Relaxed crystal structures

LuOs3B2 (P6/mmm), relaxed in r2SCAN:
{"group": "P6/mmm", "cell": {"a": 5.493, "c": 3.009}, "sites": [["Lu", "1a", 0, 0, 0], ["Os", "3g", 0.5, 0, 0.5], ["B", "2c", "1/3", "2/3", 0]]}

LuOs3B2 (P6/mmm), relaxed in PBEsol:
{"group": "P6/mmm", "cell": {"a": 5.475, "c": 2.994}, "sites": [["Lu", "1a", 0, 0, 0], ["Os", "3g", 0.5, 0, 0.5], ["B", "2c", "1/3", "2/3", 0]]}

TaRe2B (Cmcm), relaxed in r2SCAN:
{"group": "Cmcm", "cell": {"a": 3.077, "b": 9.407, "c": 7.219}, "sites": [["Ta", "4c", 0, 0.0648, 0.25], ["Re", "8f", 0, 0.3572, 0.0531], ["B", "4c", 0, 0.7697, 0.25]]}

CeRu2B (Pnma), relaxed in r2SCAN:
{"group": "Pnma", "cell": {"a": 5.788, "b": 4.189, "c": 10.06}, "sites": [["Ce", "4c", 0.0736, 0.25, 0.1184], ["Ru", "4c", 0.0663, 0.25, 0.4127], ["Ru", "4c", 0.1724, 0.25, 0.741], ["B", "4c", 0.3796, 0.25, 0.9066]]}

CeRu2OsB2 (Cmmm), relaxed in r2SCAN:
{"group": "Cmmm", "cell": {"a": 5.535, "b": 9.574, "c": 2.998}, "sites": [["Ce", "2a", 0, 0, 0], ["Ru", "4f", 0.25, 0.25, 0.5], ["Os", "2c", 0.5, 0, 0.5], ["B", "4i", 0, 0.3335, 0]]}

MoNiB2 (Pnma), relaxed in r2SCAN:
{"group": "Pnma", "cell": {"a": 5.285, "b": 3.109, "c": 8.98}, "sites": [["Mo", "4c", 0.1363, 0.25, 0.1618], ["Ni", "4c", 0.1602, 0.25, 0.4486], ["B", "4c", 0.0287, 0.25, 0.6635], ["B", "4c", 0.1906, 0.25, 0.836]]}

PrRu2B (Pnma), relaxed in r2SCAN:
{"group": "Pnma", "cell": {"a": 6.026, "b": 4.278, "c": 9.853}, "sites": [["Pr", "4c", 0.0801, 0.25, 0.1158], ["Ru", "4c", 0.0723, 0.25, 0.4196], ["Ru", "4c", 0.1652, 0.25, 0.7376], ["B", "4c", 0.3815, 0.25, 0.9016]]}

Ru2Ir2PtB5 (Imm2), relaxed in r2SCAN:
{"group": "Imm2", "cell": {"a": 2.852, "b": 15.698, "c": 4.735}, "sites": [["Ru", "4d", 0, 0.3357, 0], ["Ir", "4d", 0, 0.0918, 0.0041], ["Pt", "2a", 0, 0, 0.5106], ["B", "2b", 0, 0.5, 0.6521], ["B", "4d", 0, 0.2143, 0.8022], ["B", "4d", 0, 0.215, 0.1967]]}
